Relaxed structures from a DFT study of interstitial He at the I3 (T2) stacking fault on (0001) in Si (P63/mmc)

They can include metastable forms, forms that only their symmetry keeps from distorting, and reference structures, such as a clean host or a free molecule. Many lattices were held, and may come from another functional. Learned potentials proposed many of the starting structures, and made any amorphous part.

A periodic cell with the fault and a point defect at one site (1 He and 240 Si atoms), relaxed in r2SCAN:
241
Lattice="11.487 -6.632 0 0 13.264 0 0 0 31.6319" pbc="T T T"
Si 11.485 -6.631 0.022
Si 5.742 -3.315 0.022
Si 9.571 -3.315 0.022
Si 3.827 0.001 0.023
Si 7.656 0.001 0.022
Si 11.485 0.001 0.022
Si 1.913 3.317 0.022
Si 5.742 3.317 0.022
Si 9.571 3.317 0.022
Si 3.827 6.633 0.022
Si 7.656 6.633 0.022
Si 1.913 9.949 0.022
Si 11.486 -6.63 2.39
Si 5.743 -3.314 2.39
Si 9.571 -3.314 2.39
Si 3.828 0.002 2.391
Si 7.657 0.002 2.39
Si 1.913 3.318 2.391
Si 5.742 3.318 2.391
Si 9.572 3.318 2.39
Si -0.001 6.635 2.39
Si 3.828 6.634 2.39
Si 7.657 6.634 2.39
Si 1.914 9.95 2.39
Si 7.658 -4.419 3.189
Si 11.486 -4.419 3.188
Si 1.913 -1.103 3.189
Si 5.743 -1.104 3.189
Si 9.572 -1.103 3.189
Si 3.828 2.213 3.19
Si 7.658 2.212 3.188
Si 1.914 5.53 3.188
Si 5.743 5.529 3.188
Si 9.572 5.529 3.189
Si -0.001 8.845 3.189
Si 3.828 8.845 3.189
Si 7.658 -4.419 5.558
Si 11.485 -4.419 5.557
Si 1.913 -1.103 5.557
Si 5.744 -1.104 5.557
Si 9.573 -1.102 5.558
Si 3.828 2.213 5.558
Si 7.659 2.213 5.556
Si 1.914 5.531 5.557
Si 5.744 5.53 5.557
Si 9.572 5.53 5.558
Si 0 8.846 5.558
Si 3.829 8.845 5.558
Si 5.743 -3.314 6.357
Si 9.571 -3.313 6.357
Si -0.001 0.003 6.356
Si 3.829 0 6.353
Si 7.658 0.003 6.356
Si 1.912 3.32 6.353
Si 5.745 3.319 6.353
Si 9.573 3.319 6.357
Si -0.001 6.635 6.357
Si 3.829 6.635 6.357
Si 7.658 6.635 6.357
Si 1.915 9.95 6.357
Si 5.744 -3.315 8.726
Si 9.572 -3.313 8.726
Si -0.001 0.002 8.725
Si 3.829 -0.004 8.72
Si 7.659 0.001 8.725
Si 1.91 3.321 8.72
Si 5.748 3.321 8.72
Si 9.573 3.319 8.726
Si 0 6.635 8.726
Si 3.829 6.635 8.725
Si 7.659 6.635 8.726
Si 1.915 9.95 8.726
Si 7.658 -4.419 9.526
Si 11.486 -4.42 9.524
Si 1.913 -1.104 9.524
Si 5.745 -1.104 9.524
Si 9.573 -1.103 9.526
Si 3.829 2.213 9.497
Si 7.66 2.212 9.524
Si 1.915 5.531 9.524
Si 5.744 5.53 9.524
Si 9.573 5.529 9.526
Si 0 8.845 9.526
Si 3.829 8.845 9.526
Si 7.659 -4.421 11.897
Si 11.483 -4.419 11.894
Si 5.745 -1.11 11.894
Si 9.571 -1.103 11.897
Si 3.829 2.211 11.851
Si 7.663 2.213 11.894
Si 1.911 5.53 11.894
Si 5.748 5.531 11.894
Si 9.575 5.529 11.897
Si 0 8.844 11.897
Si 3.83 8.841 11.897
Si 1.914 12.155 11.894
Si 9.57 -3.314 12.692
Si 0.003 0.002 12.692
Si 3.829 -0.01 12.685
Si 7.656 0.002 12.692
Si 11.485 0.002 12.692
Si 1.905 3.322 12.685
Si 5.753 3.322 12.685
Si 9.575 3.319 12.692
Si 3.829 6.63 12.692
Si 7.661 6.634 12.692
Si 1.915 9.946 12.692
Si 5.744 9.945 12.692
He 3.83 2.211 14.252
Si 9.566 -3.315 15.043
Si 7.661 -0.001 15.045
Si 11.483 0.006 15.044
Si 9.581 3.317 15.043
Si 3.83 6.635 15.045
Si 7.663 6.638 15.043
Si 11.486 6.631 15.046
Si 1.912 9.941 15.044
Si 5.748 9.941 15.043
Si 3.83 -0.046 15.059
Si 1.875 3.339 15.059
Si 5.784 3.339 15.059
Si 9.574 -5.523 15.84
Si 7.655 -2.212 15.84
Si 1.908 1.101 15.844
Si 5.751 1.101 15.844
Si 9.572 1.109 15.84
Si 3.83 4.43 15.844
Si 1.912 7.734 15.84
Si 5.747 7.734 15.84
Si 0.004 11.052 15.84
Si 11.461 -2.196 15.85
Si 7.685 4.436 15.85
Si 3.83 11.023 15.85
Si 9.573 -5.527 18.212
Si 7.657 -2.211 18.213
Si 11.483 -2.209 18.22
Si 1.911 1.103 18.214
Si 5.747 1.102 18.214
Si 9.572 1.105 18.213
Si 3.829 4.424 18.213
Si 7.662 4.423 18.22
Si 1.914 7.736 18.213
Si 5.744 7.736 18.212
Si 3.829 11.047 18.22
Si 0.001 11.052 18.213
Si 9.57 -3.317 19.01
Si 3.829 -0.001 19.005
Si 7.659 -0.001 19.009
Si 1.914 3.315 19.005
Si 5.744 3.315 19.004
Si 9.575 3.315 19.01
Si -0.001 6.634 19.009
Si 3.829 6.633 19.009
Si 7.659 6.634 19.009
Si 11.486 6.631 19.009
Si 1.913 9.945 19.01
Si 5.745 9.945 19.009
Si 9.57 -3.317 21.36
Si 3.828 -0.001 21.356
Si 7.658 -0.001 21.359
Si 1.913 3.315 21.356
Si 5.743 3.315 21.355
Si 9.573 3.315 21.36
Si -0.001 6.632 21.359
Si 3.828 6.632 21.359
Si 7.657 6.632 21.359
Si 11.485 6.631 21.359
Si 1.913 9.947 21.36
Si 5.743 9.947 21.359
Si 3.828 2.21 22.149
Si 7.657 -4.422 22.155
Si 1.914 -1.106 22.151
Si 5.743 -1.106 22.151
Si 9.572 -1.106 22.153
Si -0.001 2.21 22.151
Si 7.657 2.21 22.151
Si 1.914 5.526 22.151
Si 5.743 5.526 22.151
Si 9.571 5.526 22.153
Si -0.001 8.842 22.155
Si 3.828 8.843 22.153
Si 7.656 -4.422 24.524
Si 11.485 -4.422 24.521
Si 1.913 -1.106 24.522
Si 5.742 -1.105 24.521
Si 9.571 -1.106 24.523
Si 3.827 2.211 24.52
Si 7.656 2.21 24.521
Si 11.485 2.21 24.524
Si 1.913 5.526 24.521
Si 5.742 5.526 24.521
Si 9.571 5.526 24.523
Si 3.827 8.843 24.523
Si 11.485 -6.632 25.32
Si 5.741 -3.316 25.321
Si 9.571 -3.316 25.321
Si 3.827 0 25.32
Si 7.656 0 25.32
Si 11.485 -0.001 25.321
Si 1.913 3.316 25.319
Si 5.741 3.316 25.319
Si 9.57 3.316 25.321
Si 3.827 6.632 25.32
Si 7.656 6.631 25.321
Si 1.913 9.948 25.321
Si 11.485 -6.632 27.688
Si 5.741 -3.316 27.689
Si 9.571 -3.316 27.688
Si 3.827 0 27.688
Si 7.656 0 27.688
Si 11.485 0 27.689
Si 1.913 3.316 27.688
Si 5.741 3.316 27.688
Si 9.57 3.316 27.688
Si 3.827 6.632 27.688
Si 7.656 6.632 27.688
Si 1.912 9.948 27.689
Si 7.656 -4.421 28.487
Si 11.485 -4.421 28.487
Si 1.913 -1.105 28.487
Si 5.741 -1.105 28.487
Si 9.57 -1.105 28.487
Si 3.827 2.211 28.487
Si 7.656 2.211 28.487
Si 11.485 2.211 28.487
Si 1.913 5.527 28.487
Si 5.741 5.527 28.487
Si 9.571 5.527 28.487
Si 3.827 8.843 28.487
Si 7.657 -4.42 30.855
Si 11.486 -4.42 30.855
Si 1.913 -1.104 30.856
Si 5.742 -1.104 30.855
Si 9.571 -1.104 30.855
Si 3.827 2.212 30.855
Si 7.656 2.212 30.855
Si 11.485 2.212 30.855
Si 1.913 5.528 30.855
Si 5.742 5.528 30.855
Si 9.571 5.528 30.855
Si 3.827 8.844 30.855

A periodic cell with the fault and a point defect at one site (1 He and 240 Si atoms), relaxed in r2SCAN:
241
Lattice="11.487 -6.632 0 0 13.264 0 0 0 31.6319" pbc="T T T"
Si 9.57 -3.315 0.022
Si 3.861 -0.019 0.015
Si 7.663 -0.001 0.022
Si 11.485 0.006 0.022
Si 5.744 3.317 0.022
Si 9.567 3.312 0.022
Si 1.914 3.356 0.015
Si 3.83 6.638 0.022
Si 7.652 6.631 0.022
Si 11.451 6.613 0.015
Si 1.913 9.948 0.022
Si 5.746 9.945 0.022
He 1.913 1.106 1.209
Si 9.57 -3.315 2.391
Si 3.863 -0.019 2.399
Si 7.662 -0.002 2.392
Si 11.484 0.006 2.392
Si 5.744 3.317 2.392
Si 9.568 3.312 2.392
Si 1.914 3.356 2.398
Si 3.83 6.638 2.392
Si 7.652 6.63 2.392
Si 11.453 6.613 2.398
Si 1.914 9.947 2.392
Si 5.747 9.944 2.392
Si 1.914 -1.104 3.183
Si 5.762 -1.117 3.204
Si 9.575 -1.105 3.192
Si -0.001 2.212 3.184
Si 3.829 2.212 3.184
Si 7.656 2.208 3.192
Si 11.485 2.214 3.192
Si 5.739 5.527 3.192
Si 9.552 5.515 3.204
Si 1.914 5.551 3.204
Si 3.83 8.846 3.192
Si 7.658 8.84 3.192
Si 7.658 -4.423 5.562
Si 1.914 -1.105 5.554
Si 5.748 -1.108 5.569
Si 9.573 -1.105 5.561
Si -0.001 2.212 5.554
Si 3.83 2.212 5.554
Si 7.658 2.21 5.561
Si 1.914 5.533 5.57
Si 5.742 5.527 5.561
Si 9.568 5.524 5.57
Si 0 8.844 5.561
Si 3.829 8.844 5.562
Si 9.572 -3.317 6.359
Si 0 0.001 6.356
Si 3.828 0.001 6.356
Si 7.66 0 6.364
Si 11.485 0.002 6.364
Si 1.914 3.316 6.356
Si 5.743 3.316 6.359
Si 9.571 3.314 6.364
Si 3.83 6.634 6.364
Si 7.655 6.632 6.364
Si 5.744 9.946 6.364
Si 1.914 9.95 6.359
Si 5.744 -3.317 8.731
Si 9.572 -3.316 8.728
Si 0.001 0 8.726
Si 3.829 0.001 8.725
Si 7.659 0 8.732
Si 1.915 3.316 8.726
Si 5.744 3.316 8.728
Si 9.573 3.315 8.732
Si -0.001 6.633 8.732
Si 3.83 6.633 8.732
Si 7.657 6.632 8.732
Si 1.915 9.949 8.728
Si 7.659 -4.421 9.529
Si 1.915 -1.104 9.526
Si 5.743 -1.105 9.527
Si 9.573 -1.106 9.529
Si 0.001 2.211 9.526
Si 3.829 2.211 9.526
Si 7.658 2.211 9.529
Si 1.915 5.527 9.527
Si 5.744 5.526 9.529
Si 9.574 5.527 9.527
Si 0.001 8.843 9.529
Si 3.829 8.844 9.529
Si 7.659 -4.421 11.899
Si 1.915 -1.105 11.897
Si 5.744 -1.105 11.898
Si 9.573 -1.106 11.899
Si 0.001 2.211 11.897
Si 3.829 2.211 11.897
Si 7.658 2.211 11.899
Si 1.915 5.526 11.898
Si 5.744 5.526 11.899
Si 9.573 5.527 11.898
Si 0.001 8.843 11.899
Si 3.829 8.843 11.899
Si 5.744 -3.316 12.693
Si 9.573 -3.317 12.693
Si 0.001 0 12.692
Si 3.829 0 12.692
Si 7.658 0 12.693
Si 1.915 3.316 12.691
Si 5.743 3.316 12.693
Si 9.573 3.316 12.693
Si 0 6.632 12.693
Si 3.829 6.632 12.693
Si 7.659 6.632 12.693
Si 1.915 9.949 12.693
Si 5.744 -3.315 15.044
Si 9.574 -3.316 15.043
Si 0.001 0.001 15.043
Si 3.83 0.001 15.043
Si 7.659 0.001 15.043
Si 1.915 3.316 15.042
Si 5.744 3.316 15.043
Si 9.573 3.317 15.043
Si 0.001 6.633 15.043
Si 3.83 6.633 15.043
Si 7.659 6.632 15.043
Si 1.915 9.949 15.043
Si 9.573 -5.526 15.837
Si 3.83 -2.21 15.837
Si 7.659 -2.21 15.837
Si 1.915 1.106 15.836
Si 5.744 1.106 15.837
Si 9.573 1.106 15.837
Si 0.001 4.422 15.837
Si 3.829 4.422 15.837
Si 7.658 4.422 15.837
Si 1.915 7.738 15.837
Si 5.744 7.738 15.837
Si 0.001 11.054 15.837
Si 9.573 -5.526 18.209
Si 3.829 -2.21 18.209
Si 7.658 -2.21 18.209
Si 1.915 1.106 18.209
Si 5.743 1.106 18.209
Si 9.573 1.106 18.209
Si 0 4.422 18.209
Si 3.829 4.422 18.209
Si 7.658 4.422 18.209
Si 1.915 7.738 18.209
Si 5.744 7.738 18.209
Si 0 11.054 18.209
Si 5.744 -3.315 19.003
Si 9.573 -3.315 19.002
Si 0.001 0.001 19.003
Si 3.829 0.001 19.003
Si 7.658 0.001 19.003
Si 1.915 3.317 19.003
Si 5.744 3.317 19.002
Si 9.573 3.317 19.002
Si 0 6.633 19.002
Si 3.829 6.633 19.003
Si 7.659 6.633 19.003
Si 1.915 9.949 19.002
Si 5.743 -3.315 21.353
Si 9.573 -3.315 21.353
Si 0 0.001 21.354
Si 3.828 0.001 21.354
Si 7.657 0.001 21.353
Si 1.914 3.317 21.354
Si 5.742 3.317 21.353
Si 9.572 3.318 21.353
Si 0 6.633 21.353
Si 3.828 6.633 21.353
Si 7.658 6.633 21.354
Si 1.914 9.95 21.353
Si 7.658 -4.42 22.147
Si 1.914 -1.104 22.149
Si 5.743 -1.104 22.148
Si 9.572 -1.105 22.147
Si 0 2.212 22.149
Si 3.829 2.212 22.149
Si 7.657 2.212 22.147
Si 1.914 5.527 22.148
Si 5.743 5.528 22.147
Si 9.572 5.528 22.148
Si 0 8.844 22.147
Si 3.828 8.844 22.147
Si 7.658 -4.42 24.517
Si 1.914 -1.104 24.52
Si 5.743 -1.104 24.519
Si 9.572 -1.105 24.517
Si 0 2.212 24.52
Si 3.828 2.211 24.519
Si 7.656 2.212 24.517
Si 1.914 5.528 24.519
Si 5.742 5.527 24.517
Si 9.572 5.528 24.519
Si 0 8.845 24.517
Si 3.828 8.845 24.517
Si 5.743 -3.316 25.314
Si 9.572 -3.315 25.318
Si -0.001 0.001 25.32
Si 3.828 0.001 25.319
Si 7.658 0.001 25.314
Si 11.486 0.002 25.314
Si 1.914 3.317 25.319
Si 5.742 3.317 25.318
Si 9.571 3.316 25.314
Si 3.829 6.634 25.314
Si 7.656 6.633 25.314
Si 1.913 9.95 25.318
Si 9.572 -3.316 27.687
Si -0.001 0.001 27.69
Si 3.828 0.001 27.689
Si 7.66 0.001 27.682
Si 11.484 0.003 27.682
Si 1.914 3.317 27.689
Si 5.742 3.316 27.687
Si 9.57 3.314 27.682
Si 3.83 6.635 27.682
Si 7.655 6.633 27.682
Si 5.744 9.946 27.682
Si 1.913 9.95 27.687
Si 7.658 -4.422 28.484
Si 1.914 -1.105 28.491
Si 5.747 -1.107 28.476
Si 9.573 -1.104 28.484
Si -0.001 2.212 28.491
Si 3.829 2.212 28.491
Si 7.657 2.21 28.484
Si 11.486 2.213 28.484
Si 1.914 5.533 28.476
Si 5.742 5.528 28.484
Si 9.568 5.525 28.476
Si 3.829 8.845 28.485
Si 5.763 -1.116 30.842
Si 9.552 5.515 30.842
Si 1.914 5.551 30.842
Si 1.914 -1.105 30.862
Si 9.576 -1.105 30.854
Si -0.001 2.212 30.862
Si 3.829 2.212 30.861
Si 7.656 2.208 30.854
Si 11.484 2.214 30.854
Si 5.739 5.528 30.854
Si 3.83 8.847 30.854
Si 7.659 8.84 30.854

A periodic cell with the fault and a point defect at one site (1 He and 240 Si atoms), relaxed in r2SCAN:
241
Lattice="11.487 -6.632 0 0 13.264 0 0 0 31.6319" pbc="T T T"
Si 5.748 -3.313 0.023
Si 9.578 -3.313 0.023
Si 0.005 0.003 0.023
Si 3.834 0.003 0.023
Si 7.663 0.003 0.023
Si 1.92 3.319 0.023
Si 5.748 3.319 0.022
Si 9.577 3.319 0.022
Si 0.005 6.635 0.023
Si 3.834 6.635 0.023
Si 7.663 6.635 0.022
Si 1.92 9.951 0.023
Si 5.749 -3.313 2.392
Si 9.578 -3.313 2.391
Si 0.005 0.003 2.391
Si 3.834 0.003 2.391
Si 7.663 0.003 2.391
Si 1.92 3.319 2.391
Si 5.749 3.319 2.391
Si 9.578 3.32 2.391
Si 0.005 6.635 2.391
Si 3.834 6.635 2.391
Si 7.663 6.635 2.391
Si 1.92 9.952 2.391
Si 7.664 -4.418 3.19
Si 1.92 -1.102 3.19
Si 5.749 -1.102 3.19
Si 9.578 -1.102 3.19
Si 0.006 2.214 3.19
Si 3.834 2.214 3.19
Si 7.663 2.214 3.19
Si 1.92 5.53 3.19
Si 5.749 5.53 3.19
Si 9.578 5.53 3.19
Si 0.006 8.846 3.19
Si 3.834 8.846 3.191
Si 7.664 -4.417 5.558
Si 1.921 -1.101 5.559
Si 5.749 -1.101 5.559
Si 9.579 -1.102 5.559
Si 0.007 2.214 5.559
Si 3.835 2.215 5.559
Si 7.663 2.214 5.559
Si 1.921 5.53 5.559
Si 5.749 5.53 5.559
Si 9.578 5.53 5.559
Si 0.006 8.847 5.558
Si 3.835 8.847 5.56
Si 5.75 -3.312 6.358
Si 9.578 -3.313 6.357
Si 0.006 0.004 6.359
Si 3.835 0.004 6.359
Si 7.664 0.004 6.358
Si 1.921 3.32 6.359
Si 5.749 3.319 6.359
Si 9.578 3.319 6.357
Si 0.006 6.636 6.357
Si 3.835 6.636 6.359
Si 7.663 6.636 6.357
Si 1.92 9.952 6.357
Si 5.749 -3.312 8.726
Si 9.578 -3.314 8.726
Si 0.005 0.003 8.728
Si 3.834 0.004 8.727
Si 7.663 0.003 8.727
Si 1.92 3.319 8.727
Si 5.748 3.319 8.727
Si 9.577 3.318 8.725
Si 0.007 6.635 8.726
Si 3.834 6.635 8.727
Si 7.662 6.635 8.726
Si 1.919 9.952 8.726
Si 7.663 -4.418 9.525
Si 1.92 -1.102 9.526
Si 5.748 -1.102 9.526
Si 9.579 -1.103 9.522
Si 0.006 2.214 9.526
Si 3.834 2.214 9.529
Si 7.663 2.214 9.526
Si 1.92 5.53 9.526
Si 5.749 5.529 9.526
Si 9.576 5.529 9.522
Si 0.005 8.846 9.525
Si 3.834 8.848 9.522
Si 7.663 -4.419 11.895
Si 1.92 -1.102 11.897
Si 5.748 -1.102 11.897
Si 9.581 -1.105 11.891
Si 0.005 2.214 11.897
Si 3.834 2.213 11.901
Si 7.662 2.214 11.897
Si 1.92 5.528 11.897
Si 5.748 5.528 11.897
Si 9.573 5.527 11.891
Si 0.005 8.845 11.895
Si 3.834 8.85 11.891
Si 5.749 -3.313 12.69
Si 9.577 -3.314 12.69
Si -0.001 0 12.682
Si 3.833 0.002 12.697
Si 7.668 0 12.682
Si 1.919 3.318 12.697
Si 5.748 3.318 12.697
Si 9.577 3.318 12.69
Si 0.006 6.635 12.69
Si 3.834 6.64 12.682
Si 7.661 6.635 12.69
Si 1.918 9.951 12.69
Si 5.75 -3.311 15.042
Si 9.579 -3.316 15.042
Si 3.833 0.002 15.049
Si 7.683 -0.009 15.029
Si 1.919 3.318 15.049
Si 5.748 3.318 15.05
Si 9.576 3.316 15.042
Si 0.008 6.634 15.042
Si 7.66 6.634 15.042
Si 11.472 6.623 15.029
Si 3.834 6.657 15.029
Si 1.918 9.953 15.042
Si 9.572 -5.526 15.837
Si 3.833 -2.21 15.837
Si 7.666 -2.212 15.837
Si 1.885 1.088 15.829
Si 5.782 1.087 15.829
Si 9.582 1.106 15.836
Si 0.004 4.424 15.837
Si 7.664 4.424 15.837
Si 3.833 4.463 15.83
Si 1.918 7.745 15.837
Si 5.75 7.745 15.837
Si 0.001 11.052 15.837
He 3.833 2.212 17.023
Si 9.571 -5.526 18.209
Si 3.833 -2.21 18.209
Si 7.666 -2.213 18.209
Si 1.885 1.087 18.216
Si 5.782 1.087 18.216
Si 9.582 1.106 18.209
Si 0.003 4.424 18.209
Si 7.663 4.424 18.209
Si 3.833 4.463 18.217
Si 1.917 7.745 18.209
Si 5.749 7.744 18.209
Si 0 11.052 18.209
Si 5.749 -3.311 19.004
Si 9.578 -3.316 19.004
Si 3.833 0.002 18.997
Si 7.682 -0.009 19.017
Si 1.919 3.318 18.997
Si 5.748 3.318 18.996
Si 9.575 3.316 19.005
Si 0.007 6.634 19.004
Si 7.659 6.634 19.004
Si 11.471 6.623 19.017
Si 3.833 6.657 19.017
Si 1.917 9.953 19.004
Si 3.833 0.002 21.349
Si 1.918 3.317 21.349
Si 5.747 3.318 21.349
Si 5.748 -3.314 21.356
Si 9.576 -3.315 21.356
Si 7.667 -0.001 21.364
Si 9.576 3.317 21.356
Si 0.005 6.634 21.356
Si 3.833 6.639 21.364
Si 7.661 6.634 21.356
Si 11.486 6.631 21.364
Si 1.918 9.95 21.356
Si 1.919 -1.103 22.149
Si 5.747 -1.103 22.149
Si 0.005 2.213 22.149
Si 3.833 2.212 22.145
Si 7.661 2.213 22.149
Si 1.919 5.528 22.149
Si 5.747 5.528 22.149
Si 7.662 -4.42 22.151
Si 9.58 -1.106 22.155
Si 9.572 5.526 22.155
Si 0.004 8.844 22.151
Si 3.833 8.849 22.155
Si 7.662 -4.419 24.521
Si 1.919 -1.103 24.52
Si 5.747 -1.103 24.52
Si 9.578 -1.104 24.524
Si 0.005 2.213 24.52
Si 3.833 2.213 24.517
Si 7.662 2.213 24.52
Si 1.919 5.528 24.52
Si 5.748 5.528 24.52
Si 9.575 5.528 24.524
Si 0.004 8.845 24.521
Si 3.833 8.846 24.524
Si 5.748 -3.313 25.321
Si 9.577 -3.315 25.32
Si 0.004 0.002 25.318
Si 3.833 0.003 25.318
Si 7.662 0.002 25.318
Si 1.919 3.318 25.318
Si 5.747 3.318 25.318
Si 9.576 3.317 25.32
Si 0.005 6.634 25.32
Si 3.833 6.634 25.318
Si 7.661 6.634 25.32
Si 1.918 9.951 25.32
Si 5.748 -3.313 27.689
Si 9.577 -3.314 27.688
Si 0.004 0.002 27.687
Si 3.833 0.003 27.687
Si 7.662 0.002 27.687
Si 1.919 3.318 27.687
Si 5.748 3.318 27.687
Si 9.577 3.318 27.688
Si 0.005 6.634 27.689
Si 3.833 6.634 27.687
Si 7.662 6.635 27.688
Si 1.918 9.951 27.688
Si 7.663 -4.419 28.487
Si 1.919 -1.102 28.487
Si 5.748 -1.102 28.487
Si 9.577 -1.103 28.486
Si 0.005 2.213 28.487
Si 3.834 2.213 28.486
Si 7.662 2.213 28.487
Si 1.919 5.529 28.487
Si 5.748 5.529 28.487
Si 9.577 5.529 28.486
Si 0.005 8.845 28.488
Si 3.833 8.845 28.487
Si 7.663 -4.418 30.856
Si 1.92 -1.102 30.855
Si 5.749 -1.102 30.856
Si 9.577 -1.102 30.855
Si 0.005 2.214 30.855
Si 3.834 2.214 30.855
Si 7.663 2.214 30.855
Si 1.92 5.53 30.855
Si 5.748 5.53 30.855
Si 9.578 5.53 30.855
Si 0.005 8.846 30.856
Si 3.834 8.846 30.855
